Relaxed structures: Cs2TlAs

Films of Cs2TlAs with (010) faces were cut to different thicknesses. Each has the bulk's composition, and bare surfaces. Indices refer to the conventional cell of the ordered crystal (P21/m). The in-plane lattice was held at the bulk's, and all atoms relaxed.

Cs2TlAs (P21/m), relaxed in PBEsol (GPAW):
{"group": "P2_1/m", "cell": {"a": 8.169, "b": 4.959, "c": 8.384, "beta": 110.97}, "sites": [["As", "2e", 0.3707, 0.25, 0.6466], ["Cs", "2e", 0.1117, 0.75, 0.3635], ["Cs", "2e", 0.2905, 0.75, 0.9321], ["Tl", "2e", 0.4078, 0.25, 0.3141]]}

The (010) surface of Cs2TlAs (P21/m), 5.0 Å film, relaxed in HSE06 (VASP):
8
Lattice="8.5615 0.0177 0 -2.9722 7.8947 0 0 0 15.4839" pbc="T T F"
Cs 0.812 7.783 5.655
Cs -0.814 2.575 6.187
Tl 3.538 5.181 6.608
As 4.595 2.77 7.622
As 0.994 5.142 7.862
Tl 2.052 2.731 8.876
Cs 6.403 5.337 9.297
Cs 4.778 0.129 9.829

The (010) surface of Cs2TlAs (P21/m), 5.0 Å film, relaxed in PBEsol (GPAW):
8
Lattice="8.3836 0.0008 0 -2.9263 7.6276 0 0 0 15.4839" pbc="T T F"
Cs 0.6 7.552 5.762
Cs -0.812 2.28 6.208
Tl 3.474 5.192 6.818
As 4.557 2.753 7.647
As 0.9 4.875 7.837
Tl 1.983 2.437 8.666
Cs 6.269 5.348 9.276
Cs 4.857 0.077 9.722

The (010) surface of Cs2TlAs (P21/m), 5.0 Å film, relaxed in r2SCAN (VASP):
8
Lattice="8.5055 -0.0744 0 -3.0372 7.6881 0 0 0 15.4839" pbc="T T F"
Cs 0.499 7.553 5.703
Cs -0.873 2.287 6.186
Tl 3.497 5.192 6.754
As 4.54 2.729 7.638
As 0.929 4.885 7.846
Tl 1.972 2.422 8.73
Cs 6.342 5.327 9.298
Cs 4.969 0.061 9.781

The (010) surface of Cs2TlAs (P21/m), 7.5 Å film, relaxed in HSE06 (VASP):
12
Lattice="8.5615 0.0177 0 -2.9722 7.8947 0 0 0 17.9678" pbc="T T F"
Cs 7.162 2.732 6.178
Cs 2.908 0.7 6.277
Tl 3.83 4.489 6.493
As 1.19 4.97 6.725
As 4.485 2.819 8.984
Tl 1.455 3.144 8.984
Cs -1.545 5.581 8.984
Cs 2.941 7.191 8.984
As 1.19 4.97 11.243
Tl 3.83 4.489 11.475
Cs 2.908 0.7 11.691
Cs 7.162 2.732 11.79

The (010) surface of Cs2TlAs (P21/m), 7.5 Å film, relaxed in PBEsol (GPAW):
12
Lattice="8.3836 0.0008 0 -2.9263 7.6276 0 0 0 17.9678" pbc="T T F"
Cs 2.791 0.671 6.274
Cs 6.994 2.546 6.256
Tl 3.806 4.365 6.57
As 1.156 4.794 6.747
As 4.389 2.715 8.984
Tl 1.399 3.006 8.984
Cs -1.525 5.459 8.984
Cs 2.891 6.977 8.984
As 1.156 4.794 11.221
Tl 3.806 4.365 11.398
Cs 2.791 0.671 11.694
Cs 6.994 2.546 11.712

The (010) surface of Cs2TlAs (P21/m), 7.5 Å film, relaxed in r2SCAN (VASP):
12
Lattice="8.5055 -0.0744 0 -3.0372 7.6881 0 0 0 17.9678" pbc="T T F"
Cs 2.802 0.637 6.216
Cs 7.053 2.474 6.176
Tl 3.825 4.394 6.521
As 1.163 4.784 6.701
As 4.409 2.712 8.984
Tl 1.375 2.973 8.984
Cs -1.566 5.492 8.984
Cs 2.895 7.018 8.984
As 1.163 4.784 11.267
Tl 3.825 4.394 11.446
Cs 2.802 0.637 11.752
Cs 7.053 2.474 11.792

The (010) surface of Cs2TlAs (P21/m), 9.9 Å film, relaxed in HSE06 (VASP):
16
Lattice="8.5615 0.0177 0 -2.9722 7.8947 0 0 0 20.4518" pbc="T T F"
Cs 7.051 3.037 6.05
Cs 3.046 0.723 6.108
Tl 3.579 4.499 6.093
As 1.057 5.286 6.771
As 4.426 3.226 8.724
Tl 1.504 3.274 8.786
Cs 2.867 6.907 9.188
Cs -1.488 5.67 9.281
Cs 7.077 2.243 11.171
Cs 2.722 1.005 11.263
Tl 4.085 4.638 11.666
As 1.163 4.687 11.728
As 4.532 2.626 13.681
Cs 2.543 7.19 14.344
Tl 2.01 3.413 14.358
Cs -1.461 4.875 14.402

The (010) surface of Cs2TlAs (P21/m), 9.9 Å film, relaxed in PBEsol (GPAW):
16
Lattice="8.3836 0.0008 0 -2.9263 7.6276 0 0 0 20.4518" pbc="T T F"
Cs 2.886 0.72 6.191
Cs 6.968 2.743 6.208
Tl 3.669 4.375 6.292
As 1.09 5.056 6.764
As 4.358 3.001 8.878
Tl 1.44 3.153 8.883
Cs -1.501 5.503 9.162
Cs 2.794 6.781 9.168
Cs 2.663 0.847 11.284
Cs 6.958 2.125 11.29
Tl 4.017 4.476 11.569
As 1.099 4.628 11.573
As 4.367 2.572 13.688
Tl 1.788 3.254 14.16
Cs -1.51 4.885 14.244
Cs 2.571 6.908 14.26

The (010) surface of Cs2TlAs (P21/m), 9.9 Å film, relaxed in r2SCAN (VASP):
16
Lattice="8.5055 -0.0744 0 -3.0372 7.6881 0 0 0 20.4518" pbc="T T F"
Cs 2.902 0.659 6.063
Cs 7.031 2.624 6.117
Tl 3.714 4.396 6.224
As 1.106 5.022 6.673
As 4.372 2.95 8.831
Tl 1.437 3.097 8.827
Cs -1.551 5.518 9.098
Cs 2.791 6.806 9.139
Cs 2.677 0.807 11.313
Cs 7.019 2.096 11.354
Tl 4.032 4.516 11.625
As 1.096 4.663 11.621
As 4.362 2.592 13.779
Tl 1.754 3.218 14.228
Cs -1.563 4.99 14.335
Cs 2.566 6.955 14.389
